Relaxed structures: Au3Bi5Sb

One point defect at a time was put into Au3Bi5Sb: Bi vacancy (3-fold site); Bi vacancy (12-fold site); B interstitial. The perfect cell has 27 atoms. Its lattice was held, and the atoms relaxed.

Au3Bi5Sb (P31m), relaxed in PBEsol:
{"group": "P31m", "cell": {"a": 6.773, "c": 5.903}, "sites": [["Au", "3c", 0, 0.2609, 0.9994], ["Bi", "2b", "1/3", "2/3", 0.2389], ["Bi", "3c", 0, 0.6026, 0.6974], ["Sb", "1a", 0, 0, 0.3625]]}

A neutral Bi vacancy (3-fold site) in Au3Bi5Sb (P31m), 27-atom cell, relaxed in PBEsol:
{"group": "R3", "cell": {"a": 11.731, "c": 17.708}, "sites": [["Au", "9b", 0.0827, 0.5663, 0.6669], ["Au", "9b", 0.0831, 0.8398, 0.6683], ["Au", "9b", 0.0842, 0.5817, 0.9987], ["Bi", "3a", 0, 0, 0.2515], ["Bi", "3a", 0, 0, 0.9225], ["Bi", "9b", 0.014, 0.3464, 0.2531], ["Bi", "9b", 0.1943, 0.0633, 0.4341], ["Bi", "9b", 0.1966, 0.0649, 0.7648], ["Bi", "9b", 0.1976, 0.0715, 0.1019], ["Sb", "9b", 0.0107, 0.6752, 0.5483]]}

A neutral Bi vacancy (12-fold site) in Au3Bi5Sb (P31m), 27-atom cell, relaxed in PBEsol:
26
Lattice="6.7728 0 5.9025 -3.3864 5.8654 5.9025 -3.3864 -5.8654 5.9025" pbc="T T T"
Sb 0.018 0 2.162
Bi -2.008 -3.51 4.067
Bi -2.008 3.51 4.067
Au 1.651 0 5.817
Au -0.89 -1.597 5.874
Au -0.89 1.597 5.874
Bi 3.481 -1.785 7.1
Bi 3.481 1.785 7.1
Bi -3.391 -1.876 7.34
Bi -3.391 1.876 7.34
Bi 0.036 -4.039 7.385
Bi 0.036 4.039 7.385
Sb -0.103 0 7.978
Bi -2.626 0 9.998
Bi 4.086 0 9.977
Bi -1.927 -3.52 10.07
Bi 1.412 -2.357 10.068
Bi 1.412 2.357 10.068
Bi -1.927 3.52 10.07
Au 2.613 -4.386 11.735
Au -5.014 0 11.741
Au 2.613 4.386 11.735
Au 1.725 0 11.822
Au -0.734 -1.485 11.901
Au -0.734 1.485 11.901
Sb -1.011 0 14.285

A neutral B interstitial in Au3Bi5Sb (P31m), 27-atom cell, relaxed in PBEsol:
28
Lattice="6.7728 0 5.9025 -3.3864 5.8654 5.9025 -3.3864 -5.8654 5.9025" pbc="T T T"
Sb -0.016 -0.028 2.362
Bi -2.117 -3.667 4.101
Bi 4.112 -0.025 4.228
Bi -2.078 3.549 4.228
Au -0.759 -1.315 5.115
Au 1.718 0.026 5.968
Au -0.836 1.501 5.968
B -1.125 -1.949 7.113
Bi 3.367 2.032 7.288
Bi 0.076 3.932 7.288
Bi 3.291 -1.914 7.362
Bi -3.303 1.893 7.362
Bi -0.018 -4.025 7.477
Bi -3.477 -2.028 7.477
Sb -0.114 -0.197 8.089
Bi 3.867 0.165 9.925
Bi -1.791 3.432 9.925
Bi -2.048 -3.548 10.108
Bi 1.447 -2.333 10.106
Bi -2.744 0.086 10.106
Bi 1.374 2.38 10.198
Au -0.826 -1.43 11.743
Au 2.53 -4.392 11.906
Au -5.069 -0.005 11.906
Au 1.763 -0.015 11.926
Au -0.894 1.519 11.926
Au 2.498 4.326 11.998
Sb -0.024 -0.041 14.074
